Relaxed surfaces of Zr3YN4 (Cmmm)

Miller indices refer to the conventional cell with roughly a = 6.6 Å, b = 9.3 Å, c = 3.3 Å. A slab's termination, or an adsorbate's site, needn't be the most stable one. Unless it was free, the lattice is the bulk crystal's, which may come from another functional.

A (201) slab with O added as an adsorbate (16 N, 1 O, 4 Y and 12 Zr atoms), relaxed in RPBE with the first 16 atoms held:
33
Lattice="6.6276 0 0 0.0004 6.6276 0 0 0 22.4396" pbc="T T F"
N 1.693 1.693 6.437
N 4.907 4.907 6.394
Y 6.614 6.614 6.406
N 4.919 1.688 6.49
N 1.689 4.919 6.49
Zr 3.29 0.007 6.629
Zr 0.007 3.29 6.629
Zr 3.308 3.308 6.591
N 0.029 0.029 8.732
N 3.28 0.025 8.738
N 0.025 3.28 8.738
N 3.276 3.276 8.673
Zr 1.638 1.638 8.831
Y 4.978 4.978 8.841
Zr 4.995 1.626 8.88
Zr 1.626 4.995 8.88
Zr 0.013 0.048 11.122
Zr 3.299 0.069 11.102
Zr 0.019 3.258 11.104
Y 3.306 3.265 11.144
N 1.618 1.622 11.24
N 1.643 5.012 11.209
N 5.001 1.628 11.253
N 4.987 5.013 11.262
N 0.004 3.494 13.286
Zr 1.663 4.997 13.3
Zr 4.991 4.99 13.346
N 0.001 6.468 13.315
N 3.333 6.608 13.485
N 3.343 3.388 13.581
Zr 5 1.676 13.685
Y 1.487 1.679 13.856
O 6.169 1.676 15.19

A (201) slab with O added as an adsorbate (16 N, 1 O, 4 Y and 12 Zr atoms), relaxed in RPBE with the first 16 atoms held:
33
Lattice="6.6276 0 0 0.0004 6.6276 0 0 0 22.4396" pbc="T T F"
N 1.693 1.693 6.437
N 4.907 4.907 6.394
Y 6.614 6.614 6.406
N 4.919 1.688 6.49
N 1.689 4.919 6.49
Zr 3.29 0.007 6.629
Zr 0.007 3.29 6.629
Zr 3.308 3.308 6.591
N 0.029 0.029 8.732
N 3.28 0.025 8.738
N 0.025 3.28 8.738
N 3.276 3.276 8.673
Zr 1.638 1.638 8.831
Y 4.978 4.978 8.841
Zr 4.995 1.626 8.88
Zr 1.626 4.995 8.88
Zr 0.055 3.315 11.106
Y 3.277 3.319 11.139
Zr 0.04 6.627 11.126
Zr 3.261 6.627 11.11
N 1.623 1.618 11.248
N 5.006 1.63 11.242
N 1.624 5.011 11.167
N 5.01 5 11.287
Zr 4.986 1.658 13.333
N 6.575 3.32 13.413
Zr 5.002 4.974 13.383
N 3.417 6.613 13.393
N 6.553 6.615 13.408
N 3.437 3.312 13.523
Y 1.668 1.635 13.637
Zr 1.686 4.97 13.848
O 1.637 5.147 15.635

A (201) slab (16 N, 4 Y and 12 Zr atoms), relaxed in RPBE with the first 16 atoms held:
32
Lattice="6.6276 0 0 0.0004 6.6276 0 0 0 22.4396" pbc="T T F"
N 1.693 1.693 6.437
N 4.907 4.907 6.394
Y 6.614 6.614 6.406
N 4.919 1.688 6.49
N 1.689 4.919 6.49
Zr 3.29 0.007 6.629
Zr 0.007 3.29 6.629
Zr 3.308 3.308 6.591
N 0.029 0.029 8.732
N 3.28 0.025 8.738
N 0.025 3.28 8.738
N 3.276 3.276 8.673
Zr 1.638 1.638 8.831
Y 4.978 4.978 8.841
Zr 4.995 1.626 8.88
Zr 1.626 4.995 8.88
Zr 0.014 0.013 11.111
Zr 3.281 0.025 11.058
Zr 0.024 3.282 11.06
Y 3.3 3.301 11.097
N 1.621 1.622 11.216
N 4.997 1.623 11.212
N 1.623 4.998 11.21
N 5.003 5.003 11.279
Zr 4.986 1.641 13.315
Zr 1.643 4.99 13.315
N 6.59 3.36 13.449
Zr 4.969 4.969 13.354
N 3.359 6.592 13.45
Y 1.664 1.665 13.534
N 3.369 3.368 13.542
N 6.585 6.583 13.502
